Relaxed structures: amorphous Al0.6Zn0.4O0.95N0.24 on GaN

The learned potential PET-MAD made the insulator by melting and quenching. DFT then relaxed each cell, the stacks only partly.

A periodic stack with two interfaces, and hydrogen caps where the channel is cut (Al39Ga120H18N137O68Zn26), relaxed in r2SCAN:
408
Lattice="9.5674 5.5237 0 -9.5674 5.5237 0 0 0 48.9855" pbc="T T T"
Ga 4.777 2.763 0.047
Ga 3.182 5.471 0.045
Ga -1.611 2.808 0.081
Ga -6.373 5.529 0.11
Ga -3.17 5.537 0.096
Ga 6.377 5.548 0.098
Ga -1.621 8.304 0.138
N 3.146 7.364 0.499
N 0 1.862 0.627
N 3.144 1.889 0.589
N 1.56 4.589 0.612
N 0.018 7.376 0.584
N 1.584 10.099 0.61
N -3.216 1.872 0.663
N -4.774 4.599 0.687
N -1.571 4.644 0.708
N 4.784 4.599 0.692
N 7.957 4.617 0.706
N -3.211 7.382 0.712
Ga 3.179 7.375 2.528
Ga 0.009 1.846 2.571
Ga -3.197 1.852 2.598
Ga 3.175 1.857 2.569
Ga -4.78 4.596 2.607
Ga -1.587 4.61 2.623
Ga 1.584 4.592 2.567
Ga 4.786 4.602 2.62
Ga 7.973 4.611 2.625
Ga -3.195 7.367 2.634
Ga 0.016 7.363 2.566
Ga 1.588 10.112 2.569
N 0 0 3.237
N -4.784 2.762 3.237
N -1.595 2.762 3.237
N 1.595 2.762 3.237
N 4.784 2.762 3.237
N -6.378 5.524 3.237
N -3.189 5.524 3.237
N 0 5.524 3.237
N 3.189 5.524 3.237
N 6.378 5.524 3.237
N -1.595 8.286 3.237
N 1.595 8.286 3.237
Ga 0 0 5.194
Ga -4.784 2.762 5.194
Ga -1.595 2.762 5.194
Ga 1.595 2.762 5.194
Ga 4.784 2.762 5.194
Ga -6.378 5.524 5.194
Ga -3.189 5.524 5.194
Ga 0 5.524 5.194
Ga 3.189 5.524 5.194
Ga 6.378 5.524 5.194
Ga -1.595 8.286 5.194
Ga 1.595 8.286 5.194
N -3.189 1.841 5.834
N 0 1.841 5.834
N 3.189 1.841 5.834
N -7.973 4.603 5.834
N -4.784 4.603 5.834
N -1.595 4.603 5.834
N 1.595 4.603 5.834
N 4.784 4.603 5.834
N 7.973 4.603 5.834
N -3.189 7.365 5.834
N 0 7.365 5.834
N 3.189 7.365 5.834
Ga -3.189 1.841 7.791
Ga 0 1.841 7.791
Ga 3.189 1.841 7.791
Ga -7.973 4.603 7.791
Ga -4.784 4.603 7.791
Ga -1.595 4.603 7.791
Ga 1.595 4.603 7.791
Ga 4.784 4.603 7.791
Ga 7.973 4.603 7.791
Ga -3.189 7.365 7.791
Ga 0 7.365 7.791
Ga 3.189 7.365 7.791
N 0 0 8.432
N -4.784 2.762 8.432
N -1.595 2.762 8.432
N 1.595 2.762 8.432
N 4.784 2.762 8.432
N -6.378 5.524 8.432
N -3.189 5.524 8.432
N 0 5.524 8.432
N 3.189 5.524 8.432
N 6.378 5.524 8.432
N -1.595 8.286 8.432
N 1.595 8.286 8.432
Ga 0 0 10.389
Ga -4.784 2.762 10.389
Ga -1.595 2.762 10.389
Ga 1.595 2.762 10.389
Ga 4.784 2.762 10.389
Ga -6.378 5.524 10.389
Ga -3.189 5.524 10.389
Ga 0 5.524 10.389
Ga 3.189 5.524 10.389
Ga 6.378 5.524 10.389
Ga -1.595 8.286 10.389
Ga 1.595 8.286 10.389
N -3.189 1.841 11.029
N 0 1.841 11.029
N 3.189 1.841 11.029
N -7.973 4.603 11.029
N -4.784 4.603 11.029
N -1.595 4.603 11.029
N 1.595 4.603 11.029
N 4.784 4.603 11.029
N 7.973 4.603 11.029
N -3.189 7.365 11.029
N 0 7.365 11.029
N 3.189 7.365 11.029
H -3.189 1.841 12.049
H 0 1.841 12.049
H 3.189 1.841 12.049
H -7.973 4.603 12.049
H -1.595 4.603 12.049
H 4.784 4.603 12.049
H -3.189 7.365 12.049
H 0 7.365 12.049
H 3.189 7.365 12.049
H -3.189 1.841 16.009
H 0 1.841 16.009
H 3.189 1.841 16.009
H -7.973 4.603 16.009
H -1.595 4.603 16.009
H 4.784 4.603 16.009
H -3.189 7.365 16.009
H 0 7.365 16.009
H 3.189 7.365 16.009
N -3.189 1.841 17.029
N 0 1.841 17.029
N 3.189 1.841 17.029
N -7.973 4.603 17.029
N -4.784 4.603 17.029
N -1.595 4.603 17.029
N 1.595 4.603 17.029
N 4.784 4.603 17.029
N 7.973 4.603 17.029
N -3.189 7.365 17.029
N 0 7.365 17.029
N 3.189 7.365 17.029
Ga 0 0 17.669
Ga -4.784 2.762 17.669
Ga -1.595 2.762 17.669
Ga 1.595 2.762 17.669
Ga 4.784 2.762 17.669
Ga -6.378 5.524 17.669
Ga -3.189 5.524 17.669
Ga 0 5.524 17.669
Ga 3.189 5.524 17.669
Ga 6.378 5.524 17.669
Ga -1.595 8.286 17.669
Ga 1.595 8.286 17.669
N 0 0 19.626
N -4.784 2.762 19.626
N -1.595 2.762 19.626
N 1.595 2.762 19.626
N 4.784 2.762 19.626
N -6.378 5.524 19.626
N -3.189 5.524 19.626
N 0 5.524 19.626
N 3.189 5.524 19.626
N 6.378 5.524 19.626
N -1.595 8.286 19.626
N 1.595 8.286 19.626
Ga -3.189 1.841 20.266
Ga 0 1.841 20.266
Ga 3.189 1.841 20.266
Ga -7.973 4.603 20.266
Ga -4.784 4.603 20.266
Ga -1.595 4.603 20.266
Ga 1.595 4.603 20.266
Ga 4.784 4.603 20.266
Ga 7.973 4.603 20.266
Ga -3.189 7.365 20.266
Ga 0 7.365 20.266
Ga 3.189 7.365 20.266
N -3.189 1.841 22.223
N 0 1.841 22.223
N 3.189 1.841 22.223
N -7.973 4.603 22.223
N -4.784 4.603 22.223
N -1.595 4.603 22.223
N 1.595 4.603 22.223
N 4.784 4.603 22.223
N 7.973 4.603 22.223
N -3.189 7.365 22.223
N 0 7.365 22.223
N 3.189 7.365 22.223
Ga 0 0 22.863
Ga -4.784 2.762 22.863
Ga -1.595 2.762 22.863
Ga 1.595 2.762 22.863
Ga 4.784 2.762 22.863
Ga -6.378 5.524 22.863
Ga -3.189 5.524 22.863
Ga 0 5.524 22.863
Ga 3.189 5.524 22.863
Ga 6.378 5.524 22.863
Ga -1.595 8.286 22.863
Ga 1.595 8.286 22.863
N 0 0 24.82
N -4.784 2.762 24.82
N -1.595 2.762 24.82
N 1.595 2.762 24.82
N 4.784 2.762 24.82
N -6.378 5.524 24.82
N -3.189 5.524 24.82
N 0 5.524 24.82
N 3.189 5.524 24.82
N 6.378 5.524 24.82
N -1.595 8.286 24.82
N 1.595 8.286 24.82
Ga -3.178 1.845 25.457
Ga 0.006 1.839 25.484
Ga -7.975 4.609 25.461
Ga -4.795 4.605 25.455
Ga -1.588 4.597 25.465
Ga 1.595 4.593 25.491
Ga 4.784 4.598 25.463
Ga -6.387 7.358 25.463
Ga -3.189 7.368 25.46
Ga 0.007 7.364 25.463
Ga 3.186 7.369 25.455
Ga -1.586 10.128 25.454
N -3.147 1.831 27.421
N 0.024 1.835 27.424
N -7.988 4.62 27.371
N -4.799 4.588 27.396
N -1.57 4.59 27.411
N 4.797 4.576 27.43
N -6.387 7.342 27.394
N -3.18 7.363 27.432
N 0.014 7.355 27.416
N 3.199 7.37 27.394
N -1.592 10.111 27.405
N 1.608 4.576 27.482
Ga -3.19 5.492 27.991
Ga 6.391 5.507 27.979
Ga -4.81 8.236 28.033
Ga -1.575 8.277 28
Ga 4.805 8.271 27.974
Ga 1.614 2.715 28.115
Ga -1.532 2.763 28.118
Ga -9.556 5.518 28.114
Ga -6.411 5.501 28.099
Ga 0.01 5.52 28.055
Ga 3.204 5.537 28.055
Ga 1.615 8.336 28.067
O -3.248 5.415 29.808
O 4.525 2.648 29.887
O -4.55 2.66 29.878
O 6.541 5.568 29.942
O -0.101 5.671 29.945
O 3.439 5.692 29.86
N 1.571 8.409 29.943
O 1.653 2.444 30.007
N -1.457 2.714 30.045
N -6.472 5.506 29.991
N 9.491 5.481 30.004
O -1.451 8.361 29.959
Al -3.06 1.857 30.502
Zn -4.842 4.599 30.581
Al 0.142 7.422 30.59
Zn 3.14 7.441 30.59
Al -1.564 10.126 30.624
Zn 4.593 4.452 30.668
Al -6.375 7.222 30.69
Al -8.021 4.737 30.821
Al 0.179 1.765 30.927
Zn -2.761 6.854 30.882
Al -0.899 4.303 30.976
O -1.659 5.46 32.012
O 1.051 0.709 32.085
O -0.1 3.197 32.158
O 6.159 7.262 32.222
O 7.703 4.751 32.348
N 0.226 7.712 32.343
O 4.094 3.98 32.413
O -5.783 6.878 32.385
O -3.148 7.791 32.401
O 2.309 9.673 32.376
O -4.65 4.353 32.564
O 3.429 7.352 32.627
Al -4.683 8.114 33.114
Al 1.81 8.132 33.119
Al -6.139 5.308 33.17
Al 4.939 8.184 33.196
Zn 3.477 5.505 33.33
Al 6.919 6.036 33.325
Zn -1.441 8.451 33.271
Zn -2.907 5.259 33.38
Zn -0.261 6.138 33.493
O 1.587 5.38 33.791
Zn -9.237 5.623 33.753
O -1.255 1.345 33.932
Al -0.511 2.933 33.912
O 5.501 5.495 34.197
O -1.722 4 34.54
O -6.694 5.45 34.772
N -1.345 7.244 34.805
O -4.251 8.229 34.843
O 1.785 8.271 34.843
O -4.29 2.809 34.851
O 0.872 3.035 35.089
O -3.739 5.557 35.063
Al 1.72 4.588 35.331
Al 5.225 4.37 35.51
Al -3.173 3.929 35.61
Al -2.99 7.054 35.617
N 0.312 10.664 35.618
Al 2.005 9.775 35.737
Zn 0.283 7.405 35.856
Zn 1.204 1.333 36.009
O 3.464 4.493 35.966
O 1.394 5.859 36.546
O 6.623 4.347 36.581
Al -1.116 10.191 36.742
Zn -5.138 2.973 37.365
N -3.256 3.77 37.43
Al 2.992 5.616 37.406
O -0.448 8.657 37.397
N 2.69 9.423 37.422
N -2.887 6.873 37.485
O 2.273 1.507 37.591
O 4.462 6.543 37.566
O 8.192 5.891 37.978
Zn -3.223 8.536 38.238
Zn -1.093 6.931 38.251
Al -3.612 5.412 38.403
Al -6.824 5.493 38.432
Zn 6.137 5.97 38.423
Zn 2.225 3.06 38.496
Zn 1.178 8.797 38.531
Al -2.15 3.233 38.868
N 2.498 4.778 38.954
O -5.212 5.65 39.026
Al -0.331 0.705 39.35
O -8.398 5.288 39.327
O -0.475 2.534 39.373
O 0.493 7.052 39.36
O 6.286 4.233 39.568
O -3.171 2.003 39.681
N -2.316 4.941 39.71
Al 1.291 5.593 39.968
O 8.29 5.774 40.808
Al 7.039 4.512 41.105
Zn -1.273 5.873 41.084
Zn -0.401 3.38 41.257
Zn -3.298 4.277 41.262
Al 6.984 7.01 41.256
N 0.525 5.046 41.491
O 5.998 5.727 41.94
N -2.048 2.933 42.165
O -2.222 9.078 42.541
O -4.346 4.87 42.674
O -2.008 6.433 42.737
Zn 0.567 5.424 43.373
Zn 6.08 4.69 43.556
Al -1.448 7.91 43.717
Al -5.235 3.934 43.901
Al -3.23 5.752 43.915
Al -2.343 2.859 43.972
O 0.205 7.217 44.092
O -4.121 2.539 44.19
Zn 9.263 5.658 44.234
O 2.791 8.78 44.32
O 1.458 0.972 44.679
O 0.994 4.084 44.717
N -1.116 1.796 44.79
O -2.107 4.501 44.758
O -2.83 7.339 44.834
O -0.849 9.415 44.77
O 4.929 4.99 44.931
O -4.715 5.238 44.987
Zn 4.226 6.879 45.075
Al 1.572 7.794 45.093
Al 0.625 2.433 45.235
O 2.382 6.291 45.435
Al 1.662 4.791 46.239
Zn -7.854 5.714 46.382
Zn -1.744 1.106 46.509
Al -1.651 4.599 46.49
Al -0.462 9.303 46.487
Al 4.912 4.557 46.603
Al -4.728 4.766 46.648
Al -3.059 7.373 46.558
O 1.11 8.445 46.796
O 1.376 2.931 46.914
O -4.861 3.067 47.082
O -0.013 5.302 47.052
N 9.415 5.462 47.118
N -3.103 5.622 47.189
O 6.208 5.592 47.244
O -1.681 8.276 47.249
O -4.399 8.399 47.155
O -1.719 3.005 47.256
O 3.264 4.855 47.264
O -6.207 5.532 47.271
Ga 1.534 2.778 48.795
Ga 1.557 8.311 48.765
Ga -4.785 2.772 48.881
Ga -0.012 5.527 48.949
Ga -0.027 0.016 48.975

A periodic stack with two interfaces, and hydrogen caps where the channel is cut (Al39Ga120H18N137O68Zn26), relaxed in r2SCAN:
408
Lattice="9.5674 5.5237 0 -9.5674 5.5237 0 0 0 48.1347" pbc="T T T"
Ga -6.364 5.556 0.032
Ga -1.587 8.278 0.031
Ga -0.006 0.043 0.08
Ga -1.59 2.766 0.141
Ga -3.23 5.521 0.067
Ga 6.354 5.505 0.072
N -7.984 4.611 0.584
N 1.596 4.635 0.633
N 4.777 4.613 0.648
N -3.182 7.365 0.615
N 3.172 7.37 0.644
N 6.365 7.361 0.619
N 0.007 1.865 0.693
N 3.197 1.866 0.65
N -4.8 4.593 0.692
N -1.606 4.615 0.66
N 7.966 4.615 0.652
N 0.001 7.38 0.653
Ga 0.011 1.849 2.628
Ga 3.193 1.851 2.579
Ga -4.787 4.6 2.617
Ga -1.592 4.614 2.609
Ga 1.599 4.61 2.573
Ga 4.772 4.599 2.584
Ga 7.969 4.603 2.613
Ga -3.196 7.371 2.579
Ga 0.004 7.365 2.593
Ga 3.184 7.359 2.58
Ga 6.369 7.364 2.604
Ga 1.599 10.123 2.579
N 0 0 3.237
N -4.784 2.762 3.237
N -1.595 2.762 3.237
N 1.595 2.762 3.237
N 4.784 2.762 3.237
N -6.378 5.524 3.237
N -3.189 5.524 3.237
N 0 5.524 3.237
N 3.189 5.524 3.237
N 6.378 5.524 3.237
N -1.595 8.286 3.237
N 1.595 8.286 3.237
Ga 0 0 5.194
Ga -4.784 2.762 5.194
Ga -1.595 2.762 5.194
Ga 1.595 2.762 5.194
Ga 4.784 2.762 5.194
Ga -6.378 5.524 5.194
Ga -3.189 5.524 5.194
Ga 0 5.524 5.194
Ga 3.189 5.524 5.194
Ga 6.378 5.524 5.194
Ga -1.595 8.286 5.194
Ga 1.595 8.286 5.194
N -3.189 1.841 5.835
N 0 1.841 5.835
N 3.189 1.841 5.835
N -7.973 4.603 5.835
N -4.784 4.603 5.835
N -1.595 4.603 5.835
N 1.595 4.603 5.835
N 4.784 4.603 5.835
N 7.973 4.603 5.835
N -3.189 7.365 5.835
N 0 7.365 5.835
N 3.189 7.365 5.835
Ga -3.189 1.841 7.792
Ga 0 1.841 7.792
Ga 3.189 1.841 7.792
Ga -7.973 4.603 7.792
Ga -4.784 4.603 7.792
Ga -1.595 4.603 7.792
Ga 1.595 4.603 7.792
Ga 4.784 4.603 7.792
Ga 7.973 4.603 7.792
Ga -3.189 7.365 7.792
Ga 0 7.365 7.792
Ga 3.189 7.365 7.792
N 0 0 8.432
N -4.784 2.762 8.432
N -1.595 2.762 8.432
N 1.595 2.762 8.432
N 4.784 2.762 8.432
N -6.378 5.524 8.432
N -3.189 5.524 8.432
N 0 5.524 8.432
N 3.189 5.524 8.432
N 6.378 5.524 8.432
N -1.595 8.286 8.432
N 1.595 8.286 8.432
Ga 0 0 10.389
Ga -4.784 2.762 10.389
Ga -1.595 2.762 10.389
Ga 1.595 2.762 10.389
Ga 4.784 2.762 10.389
Ga -6.378 5.524 10.389
Ga -3.189 5.524 10.389
Ga 0 5.524 10.389
Ga 3.189 5.524 10.389
Ga 6.378 5.524 10.389
Ga -1.595 8.286 10.389
Ga 1.595 8.286 10.389
N -3.189 1.841 11.029
N 0 1.841 11.029
N 3.189 1.841 11.029
N -7.973 4.603 11.029
N -4.784 4.603 11.029
N -1.595 4.603 11.029
N 1.595 4.603 11.029
N 4.784 4.603 11.029
N 7.973 4.603 11.029
N -3.189 7.365 11.029
N 0 7.365 11.029
N 3.189 7.365 11.029
H -3.189 1.841 12.049
H 0 1.841 12.049
H 3.189 1.841 12.049
H -7.973 4.603 12.049
H -1.595 4.603 12.049
H 4.784 4.603 12.049
H -3.189 7.365 12.049
H 0 7.365 12.049
H 3.189 7.365 12.049
H -3.189 1.841 16.009
H 0 1.841 16.009
H 3.189 1.841 16.009
H -7.973 4.603 16.009
H -1.595 4.603 16.009
H 4.784 4.603 16.009
H -3.189 7.365 16.009
H 0 7.365 16.009
H 3.189 7.365 16.009
N -3.189 1.841 17.029
N 0 1.841 17.029
N 3.189 1.841 17.029
N -7.973 4.603 17.029
N -4.784 4.603 17.029
N -1.595 4.603 17.029
N 1.595 4.603 17.029
N 4.784 4.603 17.029
N 7.973 4.603 17.029
N -3.189 7.365 17.029
N 0 7.365 17.029
N 3.189 7.365 17.029
Ga 0 0 17.669
Ga -4.784 2.762 17.669
Ga -1.595 2.762 17.669
Ga 1.595 2.762 17.669
Ga 4.784 2.762 17.669
Ga -6.378 5.524 17.669
Ga -3.189 5.524 17.669
Ga 0 5.524 17.669
Ga 3.189 5.524 17.669
Ga 6.378 5.524 17.669
Ga -1.595 8.286 17.669
Ga 1.595 8.286 17.669
N 0 0 19.626
N -4.784 2.762 19.626
N -1.595 2.762 19.626
N 1.595 2.762 19.626
N 4.784 2.762 19.626
N -6.378 5.524 19.626
N -3.189 5.524 19.626
N 0 5.524 19.626
N 3.189 5.524 19.626
N 6.378 5.524 19.626
N -1.595 8.286 19.626
N 1.595 8.286 19.626
Ga -3.189 1.841 20.266
Ga 0 1.841 20.266
Ga 3.189 1.841 20.266
Ga -7.973 4.603 20.266
Ga -4.784 4.603 20.266
Ga -1.595 4.603 20.266
Ga 1.595 4.603 20.266
Ga 4.784 4.603 20.266
Ga 7.973 4.603 20.266
Ga -3.189 7.365 20.266
Ga 0 7.365 20.266
Ga 3.189 7.365 20.266
N -3.189 1.841 22.223
N 0 1.841 22.223
N 3.189 1.841 22.223
N -7.973 4.603 22.223
N -4.784 4.603 22.223
N -1.595 4.603 22.223
N 1.595 4.603 22.223
N 4.784 4.603 22.223
N 7.973 4.603 22.223
N -3.189 7.365 22.223
N 0 7.365 22.223
N 3.189 7.365 22.223
Ga 0 0 22.863
Ga -4.784 2.762 22.863
Ga -1.595 2.762 22.863
Ga 1.595 2.762 22.863
Ga 4.784 2.762 22.863
Ga -6.378 5.524 22.863
Ga -3.189 5.524 22.863
Ga 0 5.524 22.863
Ga 3.189 5.524 22.863
Ga 6.378 5.524 22.863
Ga -1.595 8.286 22.863
Ga 1.595 8.286 22.863
N 0 0 24.82
N -4.784 2.762 24.82
N -1.595 2.762 24.82
N 1.595 2.762 24.82
N 4.784 2.762 24.82
N -6.378 5.524 24.82
N -3.189 5.524 24.82
N 0 5.524 24.82
N 3.189 5.524 24.82
N 6.378 5.524 24.82
N -1.595 8.286 24.82
N 1.595 8.286 24.82
Ga -7.98 4.609 25.443
Ga -4.78 4.601 25.448
Ga -1.602 4.602 25.448
Ga 3.201 7.363 25.442
Ga 0.004 1.833 25.485
Ga 3.188 1.852 25.497
Ga 1.594 4.596 25.452
Ga 4.795 4.596 25.481
Ga -3.187 7.374 25.497
Ga -0.012 7.364 25.454
Ga 6.378 7.36 25.464
Ga -1.589 10.122 25.487
N 0.002 1.812 27.431
N -4.776 4.595 27.376
N -1.611 4.594 27.386
N 1.589 4.58 27.387
N 4.805 4.577 27.433
N 0.001 7.339 27.414
N 3.223 7.345 27.386
N 6.377 7.345 27.41
N -1.578 10.101 27.414
N 1.599 10.103 27.373
N 3.174 1.848 27.483
N -3.173 7.376 27.452
Ga 1.615 8.254 27.891
Ga -1.6 2.741 28.008
Ga -6.38 5.505 27.971
Ga -3.189 5.525 28.04
Ga -0.009 5.484 27.977
Ga 3.193 5.479 27.991
Ga -4.755 2.766 28.061
Ga 1.556 2.756 28.127
Ga 6.405 5.5 28.063
Ga -4.769 8.272 28.16
Ga -1.572 8.287 28.157
Ga 0.01 11.022 28.156
O -1.593 2.914 29.848
O -6.428 5.118 29.815
O 3.198 5.589 29.827
O -0.142 5.481 29.872
O -3.512 5.571 29.858
O 6.734 5.588 29.891
O 1.691 8.069 29.856
N -4.802 2.793 30.006
O 4.781 2.771 30.004
O 1.357 3.087 29.95
N 0.136 10.733 29.995
N -1.416 8.252 30.098
Al 3.338 7.221 30.44
Al -4.835 4.616 30.5
Al 1.641 9.924 30.469
Zn -3.114 1.895 30.641
Al -0.203 3.751 30.551
Al 0.072 7.153 30.556
Al -1.484 10.138 30.6
Zn -3.125 7.395 30.738
Zn 3.274 3.667 30.814
O 3.483 6.821 32.144
O 2.079 9.492 32.096
O -4.934 5.111 32.183
N 0.757 6.838 32.213
O -0.407 3.418 32.268
O 7.797 5.011 32.314
O -2.701 6.989 32.641
Zn 1.268 2.439 32.673
N 2.627 3.842 32.66
Al 2.146 5.612 32.717
O -3.299 1.914 32.855
Al -6.499 5.132 33.181
Zn -0.889 6.661 33.248
O -8.085 6.163 33.267
Al 1.836 8.108 33.295
Al -3.898 5.972 33.402
Zn -1.897 3.23 33.477
Al 6.772 5.783 33.537
Zn -0.107 10.594 33.481
Al 4.469 7.35 33.554
O 3.521 8.838 33.98
O 2.313 6.51 34.249
Zn 3.354 2.969 34.347
O -2.875 4.854 34.341
O 5.13 5.786 34.305
N -5.481 6.547 34.266
O 0.601 8.941 34.292
O 7.905 5.375 34.821
O -0.318 5.909 34.981
O -1.227 3.097 35.364
Al -1.587 4.81 35.58
Al 1.444 5.843 35.686
Zn -5.506 5.592 35.824
N 2.926 4.354 35.863
Al 4.539 5.256 35.966
Al 0.471 8.67 35.989
Al 7.524 4.727 36.438
Zn -0.412 1.799 36.504
O 1.591 7.44 36.548
O 5.823 4.183 36.669
O -1.221 8.606 36.653
O 4.647 6.823 36.799
O 1.394 1.948 37.127
O 0.622 4.852 37.062
Al 1.945 3.629 37.228
Zn 3.306 8.218 37.236
O 0.69 9.951 37.208
O -2.175 5.253 37.275
O 7.755 6.27 37.28
N -5.625 4.629 37.385
Zn 6.284 7.398 37.625
Zn -7.451 5.631 37.713
Zn -3.305 8.271 38.016
Al -3.9 4.932 38.143
Al -0.59 5.535 38.142
Al -0.364 8.891 38.387
O -4.124 6.659 38.715
O -0.084 7.083 38.834
O 2.448 4.019 38.93
O -1.975 9.515 38.888
N -3.468 3.298 39.083
O 3.181 7.611 39.264
O -0.471 4.276 39.406
Zn 4.164 4.6 39.645
O -7.577 6.134 39.711
O 0.813 9.162 39.705
O 5.527 5.929 39.831
Zn -5.753 6.944 39.833
Al 4.824 7.655 39.935
Al -1.803 3.152 40.021
Al 7.309 5.372 40.002
Al 1.533 7.493 39.973
N -1.263 1.405 40.1
Al 1.172 4.3 40.15
Al 0.48 1.327 40.514
O 4.352 3.011 40.728
O 1.475 5.887 40.846
Al -7.791 4.574 40.851
O 1.139 2.873 41.234
O 7.463 4.349 41.493
O -1.665 3.78 41.697
O -6.271 5.017 41.722
O -9.014 5.539 41.731
O 4.696 7.931 41.678
O 1.951 8.418 41.688
Zn -0.98 8.655 42.331
Zn 4.309 3.381 42.547
Al 3.519 8.893 42.604
Zn -0.929 5.313 42.787
Zn 1.603 6.552 42.76
Al 1.342 2.937 43.037
Zn 4.691 6.506 42.961
Zn 6.755 5.111 43.081
Al -1.742 2.784 43.162
O -0.358 7.122 43.221
O 2.946 2.068 43.331
Al -6.447 5.802 43.332
Al 0.233 0.169 43.447
O 1.25 4.646 43.473
N 4.949 4.746 43.659
O 6.63 7.116 43.664
N -0.116 1.981 43.766
O 3.117 7.498 43.811
O -5.228 4.597 43.9
O -1.105 10.154 44.009
O -1.915 4.281 44.105
O -7.851 5.213 44.116
Al 4.74 4.564 45.502
Zn -0.087 7.316 45.46
Al -0.035 1.959 45.649
Al -4.842 4.571 45.63
Zn 1.547 4.669 45.567
Al 3.146 7.381 45.605
Zn 6.235 7.393 45.554
Zn 3.207 2.005 45.726
Al 8.035 4.654 45.727
Al -1.674 4.589 45.769
N 3.289 5.6 46.126
N 1.473 2.746 46.224
N 4.827 2.9 46.152
O 6.414 5.398 46.197
N -0.187 5.521 46.206
O 1.632 8.04 46.242
N 4.661 8.32 46.201
O -1.542 2.816 46.324
O -3.256 5.141 46.337
O -1.324 8.579 46.337
O -0.385 0.329 46.356
O -6.039 5.624 46.357
Ga 4.8 2.774 47.997
Ga 1.609 2.796 48.115
Ga 0.002 5.55 48.099
Ga 3.194 5.529 48.055
Ga 1.581 8.276 48.097
Ga 4.746 8.295 48.126
